Relaxed surfaces of UHf3C4 (R-3m)

Miller indices refer to the conventional cell with roughly a = 3.3 Å, c = 33.2 Å. A slab's termination, or an adsorbate's site, needn't be the most stable one. Unless it was free, the lattice is the bulk crystal's, which may come from another functional.

A (01-18) slab (40 C, 30 Hf and 10 U atoms), relaxed in r2SCAN:
80
Lattice="3.3309 0 0 0 26.8786 0 0 0 25.0436" pbc="T T F"
U 0 9.974 7.639
U 0 23.414 7.639
C 1.665 4.826 7.818
C 1.665 8.218 7.84
C 1.665 11.637 7.829
C 1.665 18.265 7.818
C 1.665 21.657 7.84
C 1.665 25.076 7.829
C 1.665 1.508 7.868
Hf 0 6.371 7.874
C 1.665 14.947 7.868
Hf 0 19.81 7.874
Hf 0 3.138 7.953
Hf 0 13.381 7.982
Hf 0 16.577 7.953
Hf 0 26.82 7.982
C 0 6.446 10.06
C 0 9.986 10.097
C 0 19.885 10.06
C 0 23.425 10.097
Hf 1.665 1.515 10.225
C 0 3.149 10.16
Hf 1.665 4.753 10.153
U 1.665 8.239 10.17
Hf 1.665 11.695 10.207
C 0 13.296 10.171
Hf 1.665 14.955 10.225
C 0 16.588 10.16
Hf 1.665 18.192 10.153
U 1.665 21.679 10.17
Hf 1.665 25.134 10.207
C 0 26.735 10.171
C 1.665 1.533 12.529
Hf 0 3.132 12.485
C 1.665 4.804 12.47
U 0 6.605 12.522
C 1.665 11.677 12.514
Hf 0 13.324 12.522
C 1.665 14.972 12.529
Hf 0 16.572 12.485
C 1.665 18.243 12.47
U 0 20.044 12.522
C 1.665 25.116 12.514
Hf 0 26.764 12.522
C 1.665 8.405 12.574
Hf 0 10.077 12.559
C 1.665 21.844 12.574
Hf 0 23.516 12.559
Hf 1.665 1.514 14.837
Hf 1.665 11.694 14.818
Hf 1.665 14.954 14.837
Hf 1.665 25.133 14.818
C 0 3.223 14.946
U 1.665 4.97 14.874
Hf 1.665 8.456 14.891
C 0 10.061 14.883
C 0 13.353 14.873
C 0 16.663 14.946
U 1.665 18.409 14.874
Hf 1.665 21.896 14.891
C 0 23.5 14.883
C 0 26.792 14.873
C 0 6.764 14.983
C 0 20.203 14.983
Hf 0 10.071 17.091
Hf 0 13.268 17.061
Hf 0 23.511 17.091
Hf 0 26.707 17.061
C 1.665 1.573 17.215
C 1.665 4.991 17.204
Hf 0 6.838 17.169
C 1.665 8.383 17.226
C 1.665 11.702 17.176
C 1.665 15.012 17.215
C 1.665 18.431 17.204
Hf 0 20.277 17.169
C 1.665 21.822 17.226
C 1.665 25.141 17.176
U 0 3.235 17.405
U 0 16.674 17.405

A (0 1 -1 11) slab (40 C, 30 Hf and 10 U atoms), relaxed in r2SCAN:
80
Lattice="3.3309 0 0 0 30.5494 0 0 0 26.4891" pbc="T T F"
U 0 0.435 7.828
C 1.665 29.656 7.825
C 1.665 1.943 8.347
Hf 0 3.583 8.838
Hf 1.665 18.791 8.806
C 0 20.199 8.897
C 1.665 5.105 9.003
Hf 1.665 21.877 9.268
Hf 0 6.661 9.37
C 0 23.454 9.353
C 1.665 8.308 9.487
Hf 1.665 25.011 9.62
Hf 0 9.803 9.751
C 0 26.724 9.841
U 1.665 28.562 9.8
C 1.665 11.611 9.93
U 0 13.355 9.977
C 0 30.351 10.197
C 1.665 14.977 10.417
Hf 1.665 1.457 10.681
Hf 0 16.628 10.78
C 1.665 18.237 10.891
C 0 3.055 10.957
Hf 1.665 4.681 11.335
Hf 0 19.899 11.266
C 1.665 21.504 11.445
C 0 6.291 11.56
Hf 0 23.094 11.68
Hf 1.665 7.861 11.804
C 1.665 24.763 11.815
C 0 9.542 11.945
U 0 26.532 12.104
U 1.665 11.295 12.243
C 1.665 28.274 12.335
C 0 13.031 12.43
Hf 0 29.949 12.611
Hf 1.665 14.68 12.754
C 1.665 0.998 12.906
C 0 16.297 12.959
Hf 0 2.643 13.245
Hf 1.665 17.918 13.243
C 0 19.539 13.528
C 1.665 4.289 13.583
Hf 1.665 21.157 13.733
Hf 0 5.887 13.878
C 0 22.805 14.058
C 1.665 7.562 14.154
U 1.665 24.541 14.244
U 0 9.304 14.385
C 0 26.294 14.544
C 1.665 11.074 14.672
Hf 1.665 27.975 14.685
Hf 0 12.742 14.808
C 0 29.545 14.93
C 1.665 14.333 15.043
Hf 1.665 0.606 15.155
Hf 0 15.937 15.222
C 0 2.231 15.533
C 1.665 17.599 15.596
Hf 0 19.208 15.707
Hf 1.665 3.829 15.808
C 1.665 20.859 16.07
C 0 5.485 16.293
U 0 22.481 16.511
C 0 9.113 16.649
C 1.665 24.226 16.558
U 1.665 7.274 16.689
Hf 0 26.032 16.738
Hf 1.665 10.826 16.869
C 1.665 27.527 17.002
C 0 12.383 17.135
Hf 0 29.174 17.119
Hf 1.665 13.96 17.22
C 1.665 0.181 17.487
C 0 15.638 17.59
Hf 0 1.703 17.651
Hf 1.665 17.046 17.681
C 1.665 3.343 18.143
U 0 4.851 18.661
C 1.665 6.18 18.664
